Relaxed structures from a DFT study of these cases:
- N on O's site near the interface of amorphous Al2O3 on amorphous InGaZnO4
- N on O's site with added H near the interface of amorphous Al2O3 on amorphous InGaZnO4

They can include metastable forms and reference structures, such as a clean host or a free molecule. Learned potentials proposed many of the starting structures, and made any amorphous part.

A periodic cell (Al52Ga20HIn20NO157Zn20, charge +4, net moment 2 μB), relaxed in r2SCAN:
271
Lattice="11 0 0 0 11 0 0 0 25.6374" pbc="T T T"
Ga 8.304 3.7 0.308
O 7.56 9.456 0.288
O 0.243 9.903 0.271
In 2.577 3.938 0.499
Zn 6.896 0.223 0.644
Zn 3.511 0.531 0.631
O 5.677 7.197 0.707
Ga 5.701 5.288 1.024
O 8.974 5.288 1.066
In 10.936 6.114 1.071
In 3.537 7.467 1.133
In 9.402 9.055 1.087
O 5.848 3.185 1.164
O 1.371 7.706 1.166
O 3.857 5.341 1.393
O 3.102 2.168 1.648
O 9.106 2.621 1.617
Zn 0.013 2.886 1.665
O 3.303 9.891 1.681
O 0.419 0.946 1.784
Zn 1.44 9.634 1.836
O 0.926 4.516 2.164
O 5.863 0.21 2.43
Ga 5.79 2.062 2.538
O 9.722 7.485 2.548
O 8.834 10.493 2.615
O 6.436 5.519 2.801
Zn 8.522 5.746 2.916
Ga 10.4 0.28 3.139
O 4.282 7.75 3.123
Ga 2.878 2.027 3.434
Zn 8.876 2.837 3.502
In 4.294 9.915 3.497
O 0.463 9.71 3.568
O 7.151 2.094 3.796
Zn 4.967 4.674 3.839
O 4.632 2.671 3.879
Ga 1.403 4.888 3.931
O 1.221 6.749 3.869
Ga 10.847 7.934 3.939
In 6.111 7.291 4.055
In 7.429 10.931 4.213
O 1.614 2.998 4.262
O 9.372 4.508 4.267
O 3.011 0.474 4.449
O 10.096 1.406 4.567
O 3.243 5.14 4.587
Zn 3.039 7.114 4.559
O 5.99 9.391 4.656
O 7.954 6.906 4.897
Zn 1.661 10.16 5.055
O 3.077 8.897 5.287
Ga 5.893 2.498 5.426
O 6.194 4.326 5.445
Zn 0.16 2.881 5.579
O 8.693 10.089 5.716
O 10.624 8.028 5.782
O 0.86 4.792 5.885
In 8.21 4.97 5.897
O 5.08 6.811 5.911
O 6.951 1.139 6.04
In 2.825 4.067 6.384
Zn 3.032 0.994 6.538
In 8.547 8.172 6.533
In 9.856 0.539 6.637
O 4.331 2.488 6.555
In 4.759 8.715 6.571
Zn 0.1 6.26 6.725
O 0.79 10.567 6.759
O 1.649 2.411 7.083
O 9.838 2.655 7.084
O 4.539 10.735 7.103
Zn 5.604 5.418 7.218
O 9.248 6.257 7.33
Ga 0.425 8.868 7.332
O 6.799 8.797 7.602
O 1.396 7.392 7.748
In 6.734 10.959 7.686
O 7.355 4.408 7.779
O 3.995 4.544 8.109
O 8.644 0.471 8.4
O 9.934 8.842 8.43
In 8.155 2.623 8.528
Ga 4.477 2.707 8.485
O 6.137 1.927 8.683
In 0.315 3.051 8.678
O 4.098 8.639 8.732
Ga 4.218 10.486 8.94
Zn 8.41 5.54 8.992
O 3.404 1.131 9.078
O 5.8 6.241 9.082
Zn 2.632 7.406 9.105
O 0.071 1.121 9.449
O 9.525 3.941 9.63
In 6.234 8.214 9.584
O 5.922 10.452 9.724
Zn 1.768 0.646 9.993
O 1.658 3.945 10
Ga 9.771 7.999 10.04
Ga 4.657 5.225 10.088
O 8.161 7.099 10.183
In 9.496 0.269 10.449
O 4.541 3.364 10.367
N 2.016 9.657 10.416
Zn 6.101 1.406 10.576
O 8.027 1.772 10.639
O 3.213 6.415 10.591
O 0.209 7.04 10.843
Ga 2.881 3.067 11.182
O 9.673 9.384 11.275
O 2.671 9.338 11.434
In 1.086 5.217 11.644
O 5.582 8.509 11.615
O 2.24 1.448 11.682
In 9.162 3.111 11.687
H 0.359 7.557 11.668
O 5.447 5.787 11.894
Ga 4.287 7.243 11.919
Zn 7.452 6.396 12.002
O 5.368 1.059 12.292
O 0.01 3.522 12.355
Zn 5.588 10.2 12.422
O 10.132 0.88 12.493
O 2.81 4.306 12.527
O 8.186 4.718 12.492
Ga 0.905 1.274 12.928
Ga 9.744 9.049 13.105
O 8.236 7.869 13.162
Zn 4.404 4.751 13.416
O 3.295 7.572 13.365
O 0.445 8.236 13.397
Ga 2.159 9.083 13.424
O 0.36 5.623 13.615
Ga 6.046 1.968 13.719
O 7.898 2.191 13.732
O 1.549 10.765 13.849
O 5.935 3.78 13.982
Al 7.768 4.112 14.097
Al 0.02 3.971 14.177
O 6.405 10.127 14.206
O 0.72 2.314 14.399
Ga 7.109 8.457 14.445
Al 0.487 6.949 14.702
O 9.464 9.945 14.669
In 9.37 1.087 14.82
O 9.382 3.814 14.939
O 7.433 5.653 15.044
O 3.099 9.251 15.106
O 4.119 5.718 15.223
Al 3.652 7.541 15.296
O 5.664 7.604 15.334
O 5.363 1.452 15.391
O 1.968 6.788 15.591
Al 1.977 10.5 15.637
O 3.079 3.405 15.739
Al 5.791 5.72 15.845
O 10.122 7.281 15.771
Al 6.204 10.951 15.791
O 0.722 4.282 15.934
Al 2.456 5.062 16.011
Al 1.391 2.531 16.086
Al 8.56 6.478 16.19
O 7.997 8.308 16.21
O 7.863 0.314 16.282
O 2.284 1.046 16.292
Al 9.823 9.05 16.259
O 0.504 9.716 16.313
Al 4.579 2.764 16.399
O 10.486 1.877 16.558
Al 9.675 3.51 16.754
O 5.7 4.142 16.764
O 5.487 9.758 16.852
Al 6.367 8.185 17.059
O 8.873 5.105 17.249
O 7.984 2.805 17.308
O 3.945 7.671 17.308
O 6.692 6.386 17.395
Al 7.197 4.325 17.701
O 2.718 10.205 17.673
Al 7.872 1.147 17.844
O 2.493 5.238 17.787
O 4.293 1.971 17.927
Al 4.14 9.328 17.899
O 1.53 2.611 18.032
Al 1.002 9.623 18.026
Al 2.638 1.094 18.147
O 10.078 9.117 18.332
Al 2.705 6.878 18.355
O 10.301 3.517 18.512
O 1.338 7.982 18.513
O 6.441 0.517 18.654
Al 10.865 1.792 18.654
Al 1.165 4.317 18.651
O 0.841 0.206 18.808
O 9.299 0.828 18.803
O 0.115 5.752 18.841
O 6.733 8.483 18.767
Al 9.455 5.053 19.218
Al 7.2 6.775 19.238
Al 10.697 7.433 19.232
O 8.946 6.859 19.282
O 7.435 4.779 19.386
Al 5.099 1.531 19.485
Al 9.448 10.278 19.622
O 4.525 9.346 19.659
Al 6.35 9.97 19.837
O 3.326 0.906 19.875
O 3.414 6.745 19.961
O 1.871 4.246 20.34
O 0.447 1.909 20.43
O 5.91 6.398 20.398
O 5.973 2.814 20.46
O 7.981 10.157 20.513
Al 0.955 0.184 20.702
Al 6.117 4.627 20.841
Al 4.808 7.771 20.785
O 2.073 9.76 20.843
O 5.546 0.366 20.894
O 9.755 4.74 20.938
O 0.11 7.485 20.957
O 10.452 10.29 21.026
Al 3.742 10.504 20.958
Al 2.925 5.479 21.092
Al 1.278 2.996 21.474
O 6.17 8.798 21.48
O 4.353 4.577 21.669
Al 6.589 1.668 21.829
Al 0.031 5.8 21.82
Al 1.656 8.174 21.777
O 3.584 8.212 22.051
O 8.256 2.342 22.249
O 1.786 6.277 22.175
Al 7.578 9.616 22.153
O 7.181 4.854 22.322
Al 8.874 4.193 22.398
O 0.959 0.46 22.509
O 2.661 2.45 22.512
O 0.388 3.955 22.625
Al 10.591 10.221 22.85
O 3.842 10.932 22.767
Al 4.115 3.357 22.936
O 6.98 0.105 23.018
O 9.049 9.072 22.992
O 5.589 2.389 23.137
O 9.765 5.945 23.094
Al 2.425 0.838 23.299
O 0.758 8.853 23.279
Al 6.576 5.758 23.726
O 5.016 6.434 23.674
Al 4.129 7.903 23.68
Al 5.333 10.824 23.737
Al 9.259 7.461 23.775
Al 8.694 1.701 23.863
O 9.989 0.513 24.188
O 9.311 3.521 24.217
O 7.568 7.165 24.228
Al 0.102 3.895 24.328
O 5.353 9.127 24.27
O 4.05 3.464 24.704
O 2.824 8.064 24.826
O 2.101 0.495 24.957
Al 5.708 2.633 25.018
Al 1.036 8.404 25.019
O 6.689 4.591 25.103
O 5.19 0.792 25.246
O 7.499 1.932 25.186
O 1.022 5.121 25.178
O 10.262 7.66 25.235
Al 6.535 8.215 25.229
O 0.581 2.558 25.376
Al 0.406 0.729 25.514

A periodic cell (Al52Ga20HIn20NO157Zn20, charge +4, net moment 2 μB), relaxed in r2SCAN:
271
Lattice="11 0 0 0 11 0 0 0 25.6374" pbc="T T T"
Ga 8.281 3.743 0.307
O 7.52 9.471 0.271
O 0.231 9.924 0.268
In 2.548 3.947 0.493
Zn 6.901 0.252 0.642
Zn 3.501 0.538 0.65
O 5.651 7.215 0.732
Ga 5.665 5.298 1.029
In 9.371 9.079 1.048
O 8.933 5.332 1.091
In 10.901 6.141 1.098
In 3.505 7.472 1.133
O 5.821 3.208 1.159
O 1.342 7.724 1.187
O 3.821 5.353 1.375
O 9.099 2.658 1.592
O 3.119 2.187 1.671
Zn 0.002 2.927 1.667
O 3.262 9.913 1.705
O 0.419 0.986 1.763
Zn 1.401 9.644 1.852
O 0.905 4.558 2.182
O 5.799 0.236 2.416
Ga 5.701 2.09 2.53
O 8.783 10.578 2.491
O 9.683 7.553 2.553
O 6.379 5.527 2.806
Zn 8.476 5.806 2.939
Ga 10.351 0.315 3.068
O 4.189 7.742 3.136
Ga 2.844 2.059 3.451
Zn 8.817 2.892 3.463
In 4.201 9.908 3.541
O 0.417 9.772 3.584
O 7.101 2.11 3.766
O 4.598 2.698 3.916
Zn 4.94 4.691 3.872
Ga 1.338 4.913 3.968
O 1.107 6.772 3.95
In 6.031 7.3 4.05
Ga 10.771 8.011 3.968
In 7.323 10.91 4.071
O 1.56 3.03 4.245
O 9.392 4.532 4.244
O 2.96 0.513 4.483
O 10.056 1.482 4.461
O 3.201 5.173 4.593
Zn 2.94 7.149 4.559
O 5.928 9.385 4.62
O 7.911 6.867 4.823
Zn 1.583 10.231 5.123
O 3.006 8.941 5.285
Ga 5.946 2.519 5.425
O 6.234 4.347 5.446
O 8.646 10.021 5.457
Zn 0.198 2.883 5.602
O 10.542 8.123 5.82
In 8.277 4.962 5.907
O 5.062 6.807 5.925
O 7.042 1.152 6.025
O 0.868 4.821 5.974
In 9.591 0.612 6.363
In 2.876 4.123 6.412
In 8.431 8.168 6.406
Zn 3.126 1.042 6.516
O 4.408 2.517 6.585
Zn 0.135 6.366 6.732
In 4.6 8.638 6.678
O 0.588 10.681 6.753
O 9.861 2.672 7.042
O 1.719 2.445 7.069
O 4.524 10.706 7.102
Zn 5.674 5.411 7.207
O 9.241 6.347 7.319
Ga 0.309 8.971 7.393
O 6.786 8.804 7.573
O 1.428 7.564 7.657
In 6.661 10.968 7.659
O 7.441 4.385 7.771
O 4.062 4.562 8.118
O 8.653 0.443 8.242
H 0.53 0.568 8.23
In 8.197 2.593 8.541
Ga 4.509 2.711 8.547
In 0.366 3.148 8.615
O 6.17 1.924 8.708
O 10.059 9.074 8.74
O 3.998 8.618 8.782
Zn 8.464 5.544 8.994
Ga 4.183 10.445 8.965
O 0.318 0.973 9.113
O 3.437 1.129 9.076
O 5.937 6.238 9.05
Zn 2.259 7.414 9.338
O 9.592 3.859 9.622
In 6.306 8.205 9.591
O 5.93 10.418 9.682
O 1.631 3.948 10.033
Ga 4.713 5.276 10.024
In 9.613 10.999 10.149
Zn 1.892 0.774 10.198
O 8.285 7.054 10.226
Ga 9.975 7.882 10.181
O 4.549 3.43 10.384
O 0.488 6.906 10.439
O 8.163 1.585 10.538
N 2.037 9.753 10.499
Zn 6.238 1.29 10.571
O 3.344 6.455 10.558
Ga 2.894 3.244 11.236
O 9.694 9.299 11.368
O 2.711 9.356 11.475
O 5.659 8.497 11.611
In 9.299 2.893 11.673
In 0.978 5.335 11.703
O 2.413 1.583 11.81
O 10.469 0.962 11.85
O 5.543 5.778 11.898
Ga 4.363 7.225 11.921
Zn 7.565 6.285 11.998
O 5.473 1.013 12.278
O 0.102 3.521 12.424
Zn 5.639 10.159 12.443
O 8.294 4.568 12.451
O 2.793 4.483 12.571
Ga 0.951 1.288 12.898
O 8.28 7.761 13.231
Ga 9.785 8.939 13.154
Zn 4.497 4.737 13.373
O 3.384 7.596 13.371
Ga 2.16 9.039 13.425
O 0.476 8.227 13.545
Ga 6.155 1.895 13.712
O 8.03 2.064 13.705
O 0.147 5.64 13.664
O 1.557 10.756 13.808
O 6.016 3.707 13.941
Al 7.82 4.077 14.075
Al 10.958 3.949 14.201
O 6.433 10.085 14.236
Ga 7.112 8.4 14.442
O 0.439 2.122 14.451
O 9.471 9.953 14.662
Al 0.471 6.916 14.768
In 9.411 1.07 15.004
O 9.348 3.763 15.031
O 7.448 5.622 15.038
O 3.05 9.216 15.139
O 4.148 5.672 15.204
Al 3.659 7.512 15.281
O 5.664 7.575 15.347
O 5.429 1.422 15.388
O 1.994 6.718 15.565
Al 1.93 10.486 15.598
O 3.091 3.33 15.709
O 0.779 4.228 15.847
Al 5.806 5.693 15.841
Al 6.232 10.91 15.815
O 10.129 7.269 15.867
Al 2.502 5.003 15.974
Al 1.351 2.494 16.107
Al 8.555 6.458 16.21
O 7.987 8.29 16.221
O 2.239 1.014 16.293
Al 9.803 9.044 16.279
O 0.467 9.749 16.337
O 7.883 0.271 16.364
Al 4.596 2.717 16.383
O 10.476 1.881 16.701
Al 9.604 3.48 16.839
O 5.697 4.112 16.755
O 5.479 9.736 16.862
Al 6.35 8.159 17.067
O 8.848 5.087 17.287
O 3.941 7.652 17.309
O 7.947 2.783 17.382
O 6.684 6.358 17.401
Al 7.161 4.322 17.735
O 2.712 10.207 17.715
O 2.483 5.211 17.761
Al 7.849 1.125 17.919
O 4.288 1.935 17.916
Al 4.125 9.311 17.902
O 1.533 2.61 18.044
Al 0.997 9.631 18.04
Al 2.626 1.079 18.154
Al 2.687 6.856 18.334
O 10.069 9.117 18.362
O 1.328 7.975 18.491
O 10.296 3.527 18.558
O 6.41 0.489 18.681
Al 10.852 1.79 18.684
Al 1.168 4.312 18.665
O 0.825 0.207 18.834
O 0.116 5.753 18.85
O 6.714 8.464 18.777
O 9.278 0.831 18.871
Al 9.452 5.062 19.238
Al 10.69 7.437 19.227
Al 7.188 6.767 19.258
O 8.936 6.856 19.291
O 7.411 4.781 19.416
Al 5.074 1.52 19.497
O 4.509 9.338 19.669
Al 9.438 10.267 19.653
O 3.311 0.913 19.89
O 3.391 6.739 19.95
Al 6.329 9.95 19.855
O 1.867 4.247 20.35
O 5.886 6.398 20.409
O 0.438 1.914 20.454
O 5.949 2.81 20.465
O 7.962 10.134 20.528
Al 0.94 0.188 20.723
Al 4.782 7.77 20.784
O 5.527 0.36 20.912
Al 6.092 4.627 20.852
O 2.056 9.764 20.855
O 9.737 4.751 20.957
O 0.094 7.492 20.956
Al 3.727 10.505 20.966
Al 2.907 5.489 21.098
O 10.438 10.296 21.056
Al 1.269 3.006 21.488
O 6.147 8.791 21.496
O 4.335 4.587 21.68
Al 6.567 1.666 21.84
Al 0.014 5.811 21.831
Al 1.633 8.18 21.783
O 3.561 8.203 22.053
O 1.768 6.285 22.181
Al 7.553 9.615 22.171
O 8.235 2.352 22.261
O 7.157 4.863 22.332
Al 8.847 4.204 22.407
O 0.946 0.462 22.532
O 2.649 2.454 22.519
O 0.385 3.976 22.634
O 3.822 10.931 22.777
Al 4.097 3.365 22.942
Al 10.574 10.23 22.871
O 6.957 0.108 23.03
O 9.029 9.085 23.013
O 5.571 2.399 23.142
O 9.747 5.957 23.106
Al 2.415 0.846 23.31
O 0.737 8.855 23.288
Al 6.551 5.77 23.731
O 4.988 6.44 23.703
Al 4.099 7.907 23.685
Al 5.311 10.827 23.749
Al 9.235 7.471 23.784
Al 8.68 1.723 23.877
O 9.975 0.536 24.204
O 9.295 3.542 24.223
O 7.541 7.177 24.232
Al 0.084 3.931 24.333
O 5.317 9.13 24.277
O 4.029 3.473 24.708
O 2.796 8.072 24.835
O 2.098 0.52 24.971
Al 5.686 2.64 25.02
Al 1.013 8.415 25.028
O 6.673 4.612 25.11
O 7.477 1.951 25.189
O 0.989 5.158 25.194
O 10.239 7.673 25.241
Al 6.499 8.22 25.234
O 5.171 0.803 25.253
O 0.589 2.594 25.374
Al 0.402 0.757 25.513

A periodic cell (Al52Ga20HIn20NO157Zn20, charge +2), relaxed in r2SCAN:
271
Lattice="11 0 0 0 11 0 0 0 25.6374" pbc="T T T"
Ga 8.294 3.71 0.327
O 7.578 9.456 0.273
O 0.271 9.907 0.278
In 2.576 3.935 0.496
Zn 6.91 0.226 0.637
Zn 3.533 0.521 0.654
O 5.701 7.184 0.701
Ga 5.701 5.281 1.056
O 8.974 5.294 1.09
In 10.945 6.116 1.113
In 3.554 7.474 1.116
In 9.42 9.061 1.094
O 5.872 3.181 1.18
O 1.379 7.703 1.16
O 3.853 5.351 1.353
O 3.105 2.184 1.624
O 9.09 2.624 1.626
O 3.361 9.803 1.589
Zn 10.997 2.88 1.676
O 0.419 0.95 1.791
Zn 1.488 9.634 1.848
O 0.928 4.488 2.188
O 5.88 0.216 2.378
Ga 5.837 2.058 2.569
O 9.734 7.489 2.554
O 8.867 10.49 2.609
O 6.429 5.502 2.835
Zn 8.522 5.744 2.954
O 4.296 7.7 3.118
Ga 10.434 0.257 3.168
Ga 2.893 2.012 3.415
In 4.347 9.865 3.445
Zn 8.883 2.798 3.528
O 0.512 9.703 3.572
O 7.177 2.032 3.843
O 1.213 6.72 3.836
O 4.644 2.649 3.889
Zn 5.003 4.654 3.932
Ga 10.869 7.941 3.944
Ga 1.406 4.856 3.963
In 6.117 7.282 4.113
O 3.038 0.367 4.172
In 7.442 10.884 4.223
O 1.656 2.966 4.316
O 9.367 4.479 4.274
Zn 3.02 7.1 4.529
O 10.115 1.4 4.578
O 3.249 5.128 4.608
O 6.032 9.355 4.599
O 7.974 6.864 4.923
Zn 1.776 10.224 5.048
O 3.111 8.862 5.277
Ga 5.788 2.4 5.493
O 6.193 4.217 5.502
Zn 0.156 2.855 5.627
O 8.776 10.046 5.65
O 10.632 8.017 5.768
O 0.854 4.779 5.888
In 8.227 4.935 5.923
O 6.782 0.975 6.046
O 5.138 6.753 5.955
In 2.822 4.003 6.394
O 4.232 2.356 6.614
In 8.563 8.165 6.568
In 9.828 0.493 6.67
In 4.613 8.559 6.743
O 0.86 10.617 6.733
Zn 0.164 6.28 6.768
Zn 2.845 0.915 7.077
O 9.807 2.581 7.118
O 1.565 2.433 7.155
Zn 5.636 5.357 7.273
O 9.292 6.236 7.344
Ga 0.476 8.891 7.26
O 4.342 10.559 7.327
O 1.563 7.48 7.589
O 6.8 8.78 7.626
O 7.4 4.365 7.789
In 6.55 10.918 7.777
O 4.013 4.511 8.084
O 8.554 0.409 8.395
O 9.997 8.876 8.379
In 8.12 2.566 8.559
Ga 4.435 2.695 8.579
O 6.095 1.881 8.736
In 0.285 2.978 8.774
O 4.186 8.368 8.863
Zn 8.45 5.513 9.015
O 3.365 1.119 9.119
O 5.94 6.146 9.144
Ga 4.056 10.251 9.212
Zn 2.296 7.446 9.319
O 0.122 0.998 9.489
In 6.321 8.151 9.628
O 9.495 3.858 9.655
O 5.838 10.341 9.854
O 1.651 3.925 10.008
Ga 9.954 7.949 9.996
Ga 4.664 5.287 10.146
Zn 1.796 0.586 10.214
O 8.264 7.118 10.173
O 0.445 6.968 10.328
In 9.475 0.208 10.426
O 4.51 3.429 10.404
O 2.619 9.784 10.473
Zn 6.107 1.305 10.624
O 3.193 6.404 10.613
O 8.013 1.697 10.657
O 9.755 9.347 11.248
Ga 2.858 3.159 11.252
In 1.021 5.356 11.521
In 9.151 3.043 11.731
O 2.259 1.536 11.797
Ga 4.186 7.513 11.795
N 3.253 9.341 11.755
O 5.41 5.936 11.868
Zn 7.453 6.37 11.943
O 5.811 8.495 12.025
O 5.226 1.219 12.277
O 10.966 3.685 12.31
O 8.12 4.676 12.439
Zn 4.898 10.344 12.439
O 10.108 1.036 12.476
O 2.792 4.446 12.551
Ga 0.882 1.35 12.977
Ga 9.72 8.935 13.058
O 8.228 7.797 13.197
Ga 2.068 9.252 13.246
Zn 4.482 4.84 13.315
H 2.753 6.399 13.338
O 3.252 7.231 13.419
O 0.462 8.29 13.428
O 0.544 5.688 13.611
Ga 5.994 2.005 13.711
O 7.852 2.22 13.746
Ga 6.629 8.477 13.8
O 1.393 10.835 13.918
O 5.91 3.82 13.991
Al 0.052 4.068 14.12
Al 7.751 4.136 14.079
O 6.199 10.236 14.088
O 0.846 2.494 14.351
O 9.453 9.985 14.535
Al 0.549 7.016 14.69
In 9.316 1.089 14.787
O 9.407 3.89 14.862
O 3.026 9.213 14.932
O 7.406 5.646 15.039
O 5.647 7.658 15.228
O 4.104 5.717 15.313
O 5.341 1.488 15.395
Al 3.632 7.539 15.364
Al 1.923 10.455 15.644
O 1.959 6.798 15.673
O 10.129 7.276 15.652
Al 6.169 10.954 15.707
O 3.05 3.412 15.799
Al 5.785 5.732 15.852
O 0.664 4.311 16.012
Al 9.759 9.038 16.041
Al 1.378 2.542 16.073
Al 2.446 5.066 16.061
Al 8.556 6.537 16.104
O 7.829 0.308 16.229
O 2.228 1.025 16.284
O 8.109 8.321 16.316
O 0.418 9.691 16.34
Al 4.571 2.787 16.412
O 10.486 1.903 16.462
Al 9.756 3.592 16.677
O 5.71 4.141 16.78
O 5.465 9.781 16.805
Al 6.465 8.27 16.954
O 8.033 2.813 17.235
O 8.873 5.16 17.204
O 3.906 7.693 17.283
O 6.634 6.448 17.359
Al 7.241 4.317 17.646
O 2.684 10.158 17.607
Al 7.88 1.157 17.786
O 2.486 5.239 17.831
O 4.266 1.96 17.923
Al 4.145 9.333 17.881
O 1.506 2.611 18.035
Al 2.603 1.078 18.129
Al 0.932 9.602 18.057
Al 2.695 6.891 18.353
O 10.29 3.536 18.487
O 1.341 7.974 18.547
O 10.151 9.121 18.55
O 6.456 0.547 18.641
Al 10.863 1.812 18.656
Al 1.134 4.33 18.652
O 6.712 8.532 18.724
O 0.865 0.226 18.811
O 9.305 0.833 18.767
O 0.093 5.771 18.882
Al 9.431 5.072 19.218
Al 7.175 6.815 19.164
O 7.434 4.767 19.34
O 8.915 6.862 19.323
Al 10.67 7.463 19.279
Al 5.093 1.535 19.469
O 4.511 9.358 19.645
Al 9.449 10.317 19.667
Al 6.352 9.99 19.812
O 3.31 0.893 19.864
O 3.427 6.752 19.953
O 1.861 4.253 20.345
O 0.436 1.929 20.436
O 5.921 6.408 20.36
O 5.971 2.817 20.454
O 7.965 10.198 20.523
Al 0.959 0.207 20.714
Al 6.132 4.639 20.802
Al 4.814 7.776 20.764
O 5.535 0.371 20.878
O 9.752 4.727 20.94
O 2.054 9.767 20.858
O 0.092 7.491 21.005
Al 3.734 10.5 20.953
Al 2.929 5.484 21.074
O 10.431 10.375 21.083
Al 1.283 3.003 21.482
O 6.172 8.8 21.463
O 4.362 4.588 21.647
Al 6.585 1.668 21.822
Al 0.034 5.795 21.82
Al 1.649 8.181 21.789
O 3.591 8.225 22.038
Al 7.574 9.618 22.148
O 1.798 6.28 22.17
O 8.257 2.341 22.253
O 7.179 4.859 22.308
Al 8.868 4.196 22.397
O 0.981 0.492 22.525
O 2.68 2.468 22.508
O 0.399 3.962 22.639
O 3.846 10.936 22.765
Al 4.134 3.379 22.927
Al 10.598 10.249 22.876
O 6.966 0.103 23.011
O 9.046 9.079 22.996
O 5.602 2.405 23.132
O 9.767 5.942 23.099
Al 2.447 0.862 23.312
O 0.761 8.874 23.292
Al 6.578 5.753 23.723
O 5.019 6.427 23.651
Al 4.133 7.895 23.665
Al 5.331 10.815 23.739
Al 9.265 7.466 23.773
Al 8.704 1.716 23.871
O 9.995 0.522 24.203
O 9.305 3.529 24.22
O 7.572 7.16 24.218
Al 0.094 3.906 24.339
O 5.356 9.116 24.269
O 4.059 3.472 24.697
O 2.82 8.034 24.799
O 2.121 0.52 24.968
Al 5.711 2.635 25.022
Al 1.041 8.4 25.027
O 6.69 4.59 25.106
O 5.19 0.797 25.232
O 7.501 1.931 25.183
O 1.011 5.126 25.198
O 10.264 7.662 25.237
Al 6.549 8.212 25.229
O 0.571 2.564 25.381
Al 0.425 0.735 25.533
